Computed properties of TaMnPt6 (P4/mmm)

TaMnPt6 was built from TaMnNi6 (P4/mmm; itself a constructed crystal) by replacing Ni by Pt.

Structure relaxed by PBEsol in the program VASP. Also run on that structure: the hybrid HSE06 (our DFT code).

Computing times, on virtual CPUs of a shared AMD EPYC server
Method | k-points | One run
PBEsol (VASP) | 8×8×11 | not given
TM (VASP) | 8×8×11 | not given
r2SCAN (our DFT code) | 8×8×11 | 52 s on 2 CPUs
HSE06 (our DFT code) | 7×7×9 | 60 s on 16 CPUs
PBEsol+DMFT (w2dynamics) | 10×8×8 | not given
One run is the wall time to compute the 8-atom cell from scratch, at fixed geometry with those k-points, plus any analysis of its bands, orbitals and charges, which differs between methods. DMFT's k-points and times are for primitive cells, which can have fewer atoms, and one run covers its bands and all the iterations of its loop.

The formation energy's elemental references include antiferromagnetic fcc Mn. The anisotropy is the energy with the spins across an axis, as a mean over such directions, less that with them along it. Here that axis is the crystal's main axis of symmetry. It is the spin-orbit part alone, with no dipolar or shape energy, for a perfectly ordered crystal at 0 K, from the magnetic force theorem on a finer k-mesh than the one listed (in the first method, 12×12×17). In tests on 17 metals, PBEsol gave the measured sign for 16, but came within a factor of two for only 10. HSE06 tends to make a metal's bands too wide and its moments too large, so a GGA is often nearer to measurement. Bulk TaMnPt6 was computed with parallel spins. At its relaxed geometry under PBEsol, one antiparallel start ends within 15 meV per magnetic atom, so the true order is left open.

The crystal is tetragonal (P4/mmm). Its primitive cell in POSCAR format:
TaMnPt6
1.0
5.5446 0 0
0 5.5446 0
0 0 3.9054
Mn Pt Ta
1 6 1
Direct
0.5 0.5 0
0 0.5 0
0.5 0 0
0.248 0.248 0.5
0.752 0.752 0.5
0.752 0.248 0.5
0.248 0.752 0.5
0 0 0

Method | Formation energy (eV/atom) | Spin moment per atom (μB) | Volume per atom (Å³) | Magnetocrystalline anisotropy (positive for an easy axis), in meV/atom
PBEsol | −0.568 | 0.59 | 15.01 | 0.083
HSE06 | n/a | 0.67 | n/a | n/a

It has no band gap in PBEsol, and the states at the Fermi level are mainly Pt d. It has none in HSE06 either. With levels on about a quarter more k-points along each axis than its usual fine mesh, PBEsol gives a magnetocrystalline anisotropy (positive for an easy axis) of 0.101 meV/atom. Dynamical mean-field theory (PBEsol+DMFT in w2dynamics; U = 6 eV and J = 0.76 eV on Mn d) describes the paramagnet at 600 K. Such results depend on U and J. The paramagnet is a metal whose carriers scatter off the localised d electrons of Mn, so no mass enhancement is given. It has unscreened d moments of up to 4.1 μB.

At 0 K, PBEsol in our DFT code finds no imaginary vibration at the zone centre.